Relaxed surfaces of Ag5Re5Hf12Os4 (Cmmm)

Miller indices refer to the conventional cell with roughly a = 42.3 Å, b = 4.7 Å, c = 4.7 Å. A slab's termination, or an adsorbate's site, needn't be the most stable one. Unless it was free, the lattice is the bulk crystal's, which may come from another functional.

A (100) slab (5 Ag, 12 Hf, 4 Os and 5 Re atoms), relaxed in RPBE:
26
Lattice="4.6948 0 0 0 4.6936 0 0 0 35.0401" pbc="T T F"
Ag 0 0 7.32
Ag 2.347 2.347 7.327
Hf 2.347 0 9.322
Hf 0 2.347 9.322
Re 2.347 2.347 10.847
Re 0 0 10.852
Hf 2.347 0 12.52
Hf 0 2.347 12.52
Os 0 0 14.194
Os 2.347 2.347 14.184
Hf 2.347 0 15.795
Hf 0 2.347 15.795
Ag 0 0 17.52
Re 2.347 2.347 17.52
Hf 2.347 0 19.245
Hf 0 2.347 19.245
Os 0 0 20.846
Os 2.347 2.347 20.856
Hf 2.347 0 22.52
Hf 0 2.347 22.52
Re 0 0 24.188
Re 2.347 2.347 24.193
Hf 2.347 0 25.718
Hf 0 2.347 25.718
Ag 0 0 27.72
Ag 2.347 2.347 27.713

A (100) slab with CO added as an adsorbate (10 Ag, 1 C, 24 Hf, 1 O, 8 Os and 10 Re atoms), relaxed in RPBE with the first 28 atoms held:
54
Lattice="4.6948 4.6936 0 -4.6948 4.6936 0 0 0 35.0401" pbc="T T F"
Ag 0 0 6.07
Ag -2.347 2.347 6.077
Ag 2.347 2.347 6.077
Ag 0 4.694 6.07
Hf 0 2.347 8.072
Hf -2.347 4.694 8.072
Hf 2.347 4.694 8.072
Hf 0 7.04 8.072
Re 0 0 9.602
Re -2.347 2.347 9.597
Re 2.347 2.347 9.597
Re 0 4.694 9.602
Hf 0 2.347 11.27
Hf -2.347 4.694 11.27
Hf 2.347 4.694 11.27
Hf 0 7.04 11.27
Os 0 0 12.944
Os -2.347 2.347 12.934
Os 2.347 2.347 12.934
Os 0 4.694 12.944
Hf 0 2.347 14.545
Hf -2.347 4.694 14.545
Hf 2.347 4.694 14.545
Hf 0 7.04 14.545
Ag 0 0 16.27
Re -2.347 2.347 16.27
Re 2.347 2.347 16.27
Ag 0 4.694 16.27
Hf -0.001 2.347 18.004
Hf -2.348 4.694 17.995
Hf 2.347 4.694 17.995
Hf -0.001 7.04 17.991
Os -0.001 0.002 19.595
Os -2.347 2.347 19.606
Os 2.345 2.347 19.606
Os -0.001 4.692 19.595
Hf -0.001 7.04 21.25
Hf -0.001 2.347 21.305
Hf -2.349 4.694 21.272
Hf 2.346 4.694 21.272
Re -0.002 0.013 22.938
Re -2.337 2.347 22.944
Re 2.334 2.347 22.944
Re -0.002 4.681 22.938
Hf -2.349 4.694 24.444
Hf 2.345 4.693 24.444
Hf -0.002 7.04 24.405
Hf -0.002 2.347 24.678
Ag -0.002 4.913 26.421
Ag -2.13 7.04 26.415
Ag 2.124 7.04 26.414
Ag -0.002 9.167 26.421
C -0.004 2.347 27.071
O -0.005 2.347 28.262

A (100) slab with CO added as an adsorbate (10 Ag, 1 C, 24 Hf, 1 O, 8 Os and 10 Re atoms), relaxed in RPBE with the first 28 atoms held:
54
Lattice="4.6948 4.6936 0 -4.6948 4.6936 0 0 0 35.0401" pbc="T T F"
Ag 0 0 6.07
Ag -2.347 2.347 6.077
Ag 2.347 2.347 6.077
Ag 0 4.694 6.07
Hf 0 2.347 8.072
Hf -2.347 4.694 8.072
Hf 2.347 4.694 8.072
Hf 0 7.04 8.072
Re 0 0 9.602
Re -2.347 2.347 9.597
Re 2.347 2.347 9.597
Re 0 4.694 9.602
Hf 0 2.347 11.27
Hf -2.347 4.694 11.27
Hf 2.347 4.694 11.27
Hf 0 7.04 11.27
Os 0 0 12.944
Os -2.347 2.347 12.934
Os 2.347 2.347 12.934
Os 0 4.694 12.944
Hf 0 2.347 14.545
Hf -2.347 4.694 14.545
Hf 2.347 4.694 14.545
Hf 0 7.04 14.545
Ag 0 0 16.27
Re -2.347 2.347 16.27
Re 2.347 2.347 16.27
Ag 0 4.694 16.27
Hf 0 2.347 17.997
Hf -2.347 4.693 17.997
Hf 2.347 4.693 17.997
Hf 0 7.04 17.997
Os 0 0 19.6
Os -2.348 2.347 19.611
Os 2.347 2.347 19.611
Os 0 4.694 19.6
Hf 0 2.347 21.275
Hf -2.347 4.694 21.275
Hf 2.347 4.693 21.275
Hf 0 7.04 21.275
Re 0 0 22.942
Re -2.348 2.347 22.946
Re 2.347 2.347 22.947
Re 0 4.694 22.942
Hf 0 2.347 24.475
Hf -2.347 4.694 24.476
Hf 2.347 4.693 24.475
Hf 0 7.04 24.475
Ag -2.346 2.347 26.463
Ag 2.348 2.348 26.464
Ag -4.694 4.692 26.47
Ag -0.001 4.692 26.47
C -2.419 2.52 30.941
O -2.442 3.57 31.385
